Relaxed structures from a DFT study of SiCl4 adsorbed on α-cristobalite SiO2(101) with 4.9 F per nm²

They can include metastable forms and reference structures, such as a clean host or a free molecule. Learned potentials proposed many of the starting structures, and made any amorphous part.

A slab (Cl4F8H8O56Si33), relaxed in r2SCAN+rVV10 with the first 40 atoms held:
109
Lattice="12.8567 0 0 -2.0524 12.6918 0 0 0 29" pbc="T T F"
H 7.08 2.814 5
H 3.353 5.987 5
H -0.375 9.16 5
H 8.755 12.333 5
H 1.73 0.184 5.474
H 10.859 3.357 5.474
H 7.132 6.53 5.474
H 3.405 9.703 5.474
O 5.86 1.102 6.332
O 2.133 4.275 6.332
O 11.262 7.448 6.332
O 7.535 10.621 6.332
Si 6.589 2.542 6.355
Si 2.862 5.715 6.355
Si -0.866 8.888 6.355
Si 8.264 12.061 6.355
Si 2.254 0.294 6.843
O 9.267 0.518 6.773
Si 11.383 3.467 6.843
O 5.539 3.691 6.773
Si 7.656 6.64 6.843
O 1.812 6.864 6.773
Si 3.929 9.813 6.843
O 10.941 10.037 6.773
O 0 2.816 6.898
O 9.129 5.989 6.898
O 5.402 9.162 6.898
O 1.675 12.335 6.898
Si 5.232 0.017 7.345
O 2.383 1.84 7.29
Si 1.505 3.19 7.345
O 11.512 5.013 7.29
Si 10.634 6.363 7.345
O 7.785 8.186 7.29
Si 6.907 9.536 7.345
O 4.058 11.358 7.29
O 7.806 2.577 7.414
O 4.078 5.75 7.414
O 0.351 8.923 7.414
O 9.48 12.096 7.414
Si 9.104 1.719 7.845
Si 5.376 4.891 7.845
Si 1.649 8.064 7.845
Si 10.779 11.237 7.845
O 10.408 2.673 7.866
O 6.68 5.846 7.866
O 2.953 9.019 7.866
O -0.774 12.193 7.865
O 5.266 0.649 8.833
O 1.536 3.82 8.833
O 10.661 6.992 8.834
O 6.937 10.163 8.834
O 8.9 1.126 9.33
O 5.174 4.297 9.331
O 1.446 7.468 9.329
O 10.584 10.639 9.329
Si 4.707 0.366 10.319
O 0.237 2.105 10.308
Si 0.979 3.54 10.321
O 9.368 5.275 10.314
Si 10.106 6.713 10.323
O 5.643 8.447 10.316
Si 6.383 9.883 10.323
O 1.916 11.62 10.302
O 3.659 1.519 10.733
O -0.065 4.697 10.734
O 9.056 7.863 10.74
O 5.336 11.038 10.735
Si 9.509 1.278 10.82
Si 5.782 4.445 10.822
Si 2.057 7.619 10.818
Si -1.668 10.792 10.822
O 10.98 0.62 10.883
O 7.253 3.787 10.889
O 3.527 6.957 10.886
O -0.194 10.139 10.9
O 9.653 2.829 11.243
O 5.926 5.998 11.243
O 2.206 9.172 11.233
O -1.531 12.348 11.231
Si 12.488 0.991 11.302
Si 8.76 4.164 11.308
Si 5.034 7.334 11.308
Si 1.318 10.509 11.302
O 5.916 0.399 11.387
O 2.192 3.574 11.384
O 11.322 6.751 11.383
O 7.596 9.922 11.386
O 8.522 0.502 11.826
Si 3.497 2.725 11.795
O 4.798 3.668 11.831
Si -0.229 5.904 11.795
O 1.072 6.848 11.831
Si 8.901 9.074 11.8
O 10.21 10.004 11.824
Si 5.172 12.246 11.794
F 12.537 1.572 12.764
F 8.796 4.736 12.772
F 5.067 7.905 12.772
F 1.381 11.084 12.765
F 3.289 2.136 13.232
F -0.434 5.317 13.233
F 8.699 8.488 13.239
F 4.977 11.661 13.235
Cl 8.471 11.908 14.116
Cl -1.124 11.601 14.614
Si 9.964 12.052 15.487
Cl 12.07 1.242 16.212
Cl 9.602 10.746 16.983

A slab (Cl4F8H8O56Si33), relaxed in r2SCAN+rVV10 with the first 40 atoms held:
109
Lattice="12.8567 0 0 -2.0524 12.6918 0 0 0 29" pbc="T T F"
H 7.08 2.814 5
H 3.353 5.987 5
H -0.375 9.16 5
H 8.755 12.333 5
H 1.73 0.184 5.474
H 10.859 3.357 5.474
H 7.132 6.53 5.474
H 3.405 9.703 5.474
O 5.86 1.102 6.332
O 2.133 4.275 6.332
O 11.262 7.448 6.332
O 7.535 10.621 6.332
Si 6.589 2.542 6.355
Si 2.862 5.715 6.355
Si -0.866 8.888 6.355
Si 8.264 12.061 6.355
Si 2.254 0.294 6.843
O 9.267 0.518 6.773
Si 11.383 3.467 6.843
O 5.539 3.691 6.773
Si 7.656 6.64 6.843
O 1.812 6.864 6.773
Si 3.929 9.813 6.843
O 10.941 10.037 6.773
O 0 2.816 6.898
O 9.129 5.989 6.898
O 5.402 9.162 6.898
O 1.675 12.335 6.898
Si 5.232 0.017 7.345
O 2.383 1.84 7.29
Si 1.505 3.19 7.345
O 11.512 5.013 7.29
Si 10.634 6.363 7.345
O 7.785 8.186 7.29
Si 6.907 9.536 7.345
O 4.058 11.358 7.29
O 7.806 2.577 7.414
O 4.078 5.75 7.414
O 0.351 8.923 7.414
O 9.48 12.096 7.414
Si 9.104 1.718 7.845
Si 5.377 4.891 7.845
Si 1.649 8.065 7.844
Si 10.778 11.237 7.845
O 10.408 2.673 7.866
O 6.68 5.847 7.865
O 2.953 9.019 7.865
O -0.774 12.192 7.866
O 5.259 0.646 8.834
O 1.535 3.817 8.834
O 10.667 6.995 8.832
O 6.937 10.165 8.834
O 8.901 1.121 9.328
O 5.182 4.293 9.329
O 1.445 7.473 9.329
O 10.575 10.643 9.33
Si 4.701 0.369 10.322
O 0.233 2.105 10.313
Si 0.977 3.539 10.322
O 9.363 5.28 10.299
Si 10.106 6.715 10.318
O 5.633 8.456 10.313
Si 6.379 9.889 10.322
O 1.909 11.624 10.313
O 3.652 1.52 10.737
O -0.068 4.697 10.731
O 9.061 7.871 10.729
O 5.338 11.05 10.731
Si 9.51 1.275 10.819
Si 5.785 4.449 10.823
Si 2.052 7.626 10.82
Si -1.675 10.794 10.822
O 10.978 0.611 10.89
O 7.258 3.794 10.905
O 3.522 6.967 10.888
O -0.204 10.133 10.892
O 9.661 2.83 11.227
O 5.922 6.005 11.229
O 2.197 9.178 11.241
O -1.53 12.347 11.239
Si 12.486 0.99 11.307
Si 8.771 4.166 11.3
Si 5.031 7.339 11.306
Si 1.304 10.512 11.308
O 5.915 0.406 11.385
O 2.188 3.575 11.387
O 11.313 6.745 11.388
O 7.59 9.923 11.386
O 8.522 0.51 11.832
Si 3.495 2.729 11.799
O 4.803 3.662 11.822
Si -0.234 5.902 11.793
O 1.062 6.853 11.826
Si 8.897 9.074 11.794
O 10.197 10.02 11.832
Si 5.17 12.254 11.794
F 12.524 1.56 12.771
F 8.84 4.74 12.764
F 5.081 7.916 12.769
F 1.341 11.084 12.771
F 3.297 2.143 13.238
F -0.428 5.314 13.232
F 8.691 8.482 13.23
F 4.967 11.664 13.231
Cl 3.068 5.559 14.092
Cl 6.33 5.218 14.582
Si 4.551 5.561 15.482
Cl 4.59 7.36 16.394
Cl 4.186 4.102 16.827

A slab (Cl4F8H8O56Si33), relaxed in r2SCAN+rVV10 with the first 40 atoms held:
109
Lattice="12.8567 0 0 -2.0524 12.6918 0 0 0 29" pbc="T T F"
H 7.08 2.814 5
H 3.353 5.987 5
H -0.375 9.16 5
H 8.755 12.333 5
H 1.73 0.184 5.474
H 10.859 3.357 5.474
H 7.132 6.53 5.474
H 3.405 9.703 5.474
O 5.86 1.102 6.332
O 2.133 4.275 6.332
O 11.262 7.448 6.332
O 7.535 10.621 6.332
Si 6.589 2.542 6.355
Si 2.862 5.715 6.355
Si -0.866 8.888 6.355
Si 8.264 12.061 6.355
Si 2.254 0.294 6.843
O 9.267 0.518 6.773
Si 11.383 3.467 6.843
O 5.539 3.691 6.773
Si 7.656 6.64 6.843
O 1.812 6.864 6.773
Si 3.929 9.813 6.843
O 10.941 10.037 6.773
O 0 2.816 6.898
O 9.129 5.989 6.898
O 5.402 9.162 6.898
O 1.675 12.335 6.898
Si 5.232 0.017 7.345
O 2.383 1.84 7.29
Si 1.505 3.19 7.345
O 11.512 5.013 7.29
Si 10.634 6.363 7.345
O 7.785 8.186 7.29
Si 6.907 9.536 7.345
O 4.058 11.358 7.29
O 7.806 2.577 7.414
O 4.078 5.75 7.414
O 0.351 8.923 7.414
O 9.48 12.096 7.414
Si 9.104 1.718 7.845
Si 5.377 4.891 7.846
Si 1.649 8.065 7.845
Si 10.778 11.237 7.845
O 10.408 2.673 7.866
O 6.68 5.847 7.865
O 2.953 9.019 7.865
O -0.774 12.192 7.866
O 5.259 0.647 8.834
O 1.534 3.818 8.834
O 10.668 6.997 8.832
O 6.938 10.166 8.833
O 8.9 1.122 9.329
O 5.184 4.294 9.33
O 1.446 7.473 9.33
O 10.575 10.644 9.33
Si 4.707 0.364 10.323
O 0.245 2.096 10.312
Si 0.982 3.534 10.322
O 9.376 5.27 10.295
Si 10.112 6.709 10.318
O 5.643 8.447 10.306
Si 6.383 9.883 10.321
O 1.92 11.616 10.312
O 3.654 1.511 10.744
O -0.067 4.686 10.738
O 9.062 7.858 10.735
O 5.339 11.038 10.737
Si 9.513 1.271 10.818
Si 5.789 4.446 10.824
Si 2.056 7.621 10.821
Si -1.672 10.789 10.821
O 10.983 0.609 10.882
O 7.263 3.795 10.902
O 3.527 6.965 10.884
O -0.2 10.132 10.884
O 9.662 2.824 11.234
O 5.924 6.001 11.236
O 2.197 9.172 11.248
O -1.529 12.341 11.246
Si 12.49 0.986 11.305
Si 8.777 4.163 11.299
Si 5.035 7.337 11.305
Si 1.307 10.508 11.307
O 5.923 0.403 11.382
O 2.196 3.573 11.382
O 11.321 6.742 11.385
O 7.597 9.917 11.383
O 8.53 0.498 11.83
Si 3.5 2.725 11.799
O 4.811 3.653 11.822
Si -0.229 5.895 11.795
O 1.071 6.841 11.826
Si 8.901 9.066 11.795
O 10.204 10.007 11.829
Si 5.176 12.247 11.796
F 12.522 1.561 12.768
F 8.846 4.745 12.759
F 5.084 7.925 12.763
F 1.339 11.085 12.769
F 3.298 2.146 13.241
F -0.427 5.314 13.236
F 8.693 8.48 13.233
F 4.969 11.663 13.234
Cl 3.083 5.561 14.105
Cl 6.347 5.214 14.584
Si 4.544 5.312 15.496
Cl 4.204 3.599 16.506
Cl 4.516 6.884 16.761

A slab (Cl4F8H8O56Si33), relaxed in r2SCAN+rVV10 with the first 40 atoms held:
109
Lattice="12.8567 0 0 -2.0524 12.6918 0 0 0 29" pbc="T T F"
H 7.08 2.814 5
H 3.353 5.987 5
H -0.375 9.16 5
H 8.755 12.333 5
H 1.73 0.184 5.474
H 10.859 3.357 5.474
H 7.132 6.53 5.474
H 3.405 9.703 5.474
O 5.86 1.102 6.332
O 2.133 4.275 6.332
O 11.262 7.448 6.332
O 7.535 10.621 6.332
Si 6.589 2.542 6.355
Si 2.862 5.715 6.355
Si -0.866 8.888 6.355
Si 8.264 12.061 6.355
Si 2.254 0.294 6.843
O 9.267 0.518 6.773
Si 11.383 3.467 6.843
O 5.539 3.691 6.773
Si 7.656 6.64 6.843
O 1.812 6.864 6.773
Si 3.929 9.813 6.843
O 10.941 10.037 6.773
O 0 2.816 6.898
O 9.129 5.989 6.898
O 5.402 9.162 6.898
O 1.675 12.335 6.898
Si 5.232 0.017 7.345
O 2.383 1.84 7.29
Si 1.505 3.19 7.345
O 11.512 5.013 7.29
Si 10.634 6.363 7.345
O 7.785 8.186 7.29
Si 6.907 9.536 7.345
O 4.058 11.358 7.29
O 7.806 2.577 7.414
O 4.078 5.75 7.414
O 0.351 8.923 7.414
O 9.48 12.096 7.414
Si 9.105 1.718 7.846
Si 5.376 4.892 7.845
Si 1.649 8.064 7.845
Si 10.778 11.237 7.844
O 10.408 2.674 7.865
O 6.68 5.846 7.865
O 2.953 9.019 7.866
O -0.774 12.192 7.866
O 5.261 0.646 8.834
O 1.539 3.822 8.832
O 10.665 6.994 8.833
O 6.935 10.165 8.834
O 8.911 1.122 9.331
O 5.171 4.301 9.33
O 1.446 7.471 9.33
O 10.575 10.642 9.329
Si 4.701 0.369 10.321
O 0.231 2.111 10.301
Si 0.976 3.545 10.318
O 9.357 5.285 10.307
Si 10.103 6.718 10.32
O 5.63 8.455 10.312
Si 6.373 9.89 10.321
O 1.901 11.628 10.312
O 3.658 1.53 10.729
O -0.069 4.703 10.726
O 9.062 7.88 10.729
O 5.327 11.046 10.73
Si 9.51 1.281 10.827
Si 5.777 4.456 10.822
Si 2.049 7.625 10.823
Si -1.676 10.797 10.82
O 10.982 0.627 10.913
O 7.247 3.797 10.892
O 3.519 6.964 10.897
O -0.207 10.133 10.894
O 9.645 2.838 11.233
O 5.921 6.009 11.24
O 2.195 9.179 11.237
O -1.524 12.352 11.228
Si 12.497 0.998 11.304
Si 8.755 4.173 11.307
Si 5.028 7.343 11.309
Si 1.301 10.513 11.307
O 5.911 0.404 11.385
O 2.182 3.576 11.389
O 11.312 6.75 11.387
O 7.585 9.926 11.386
O 8.525 0.494 11.825
Si 3.492 2.733 11.794
O 4.788 3.684 11.829
Si -0.236 5.904 11.793
O 1.062 6.853 11.832
Si 8.894 9.082 11.794
O 10.191 10.032 11.832
Si 5.167 12.251 11.795
F 12.572 1.573 12.766
F 8.807 4.76 12.765
F 5.07 7.916 12.772
F 1.342 11.084 12.771
F 3.297 2.142 13.231
F -0.44 5.308 13.227
F 8.692 8.491 13.23
F 4.966 11.657 13.231
Cl 6.815 2.385 14.104
Cl 10.086 2.147 14.586
Si 8.274 2.066 15.482
Cl 8.014 0.244 16.308
Cl 8.156 3.499 16.897
